Relaxed crystal structures

Hf2NS2 (P-3m1), relaxed in r2SCAN+rVV10:
{"group": "P-3m1", "cell": {"a": 3.39, "c": 8.706}, "sites": [["Hf", "2d", "1/3", "2/3", 0.1463], ["N", "1a", 0, 0, 0], ["S", "2d", "1/3", "2/3", 0.6766]]}

Ta2BSe2 (P-3m1), relaxed in r2SCAN+rVV10:
{"group": "P-3m1", "cell": {"a": 3.37, "c": 9.105}, "sites": [["Ta", "2d", "1/3", "2/3", 0.1347], ["B", "1a", 0, 0, 0], ["Se", "2d", "1/3", "2/3", 0.6759]]}

Hf3N2 (P-3m1), relaxed in r2SCAN+rVV10:
{"group": "P-3m1", "cell": {"a": 3.162, "c": 7.918}, "sites": [["Hf", "1a", 0, 0, 0], ["N", "2d", "1/3", "2/3", 0.1594], ["Hf", "2d", "1/3", "2/3", 0.6621]]}

Ta3Se2 (P-3m1), relaxed in r2SCAN+rVV10:
{"group": "P-3m1", "cell": {"a": 3.23, "c": 11.223}, "sites": [["Ta", "2d", "1/3", "2/3", 0.1984], ["Ta", "1a", 0, 0, 0], ["Se", "2d", "1/3", "2/3", 0.645]]}

Ta2BO2 (P-3m1), relaxed in r2SCAN+rVV10:
{"group": "P-3m1", "cell": {"a": 3.145, "c": 6.959}, "sites": [["Ta", "2d", "1/3", "2/3", 0.1891], ["B", "1a", 0, 0, 0], ["O", "2d", "1/3", "2/3", 0.6609]]}
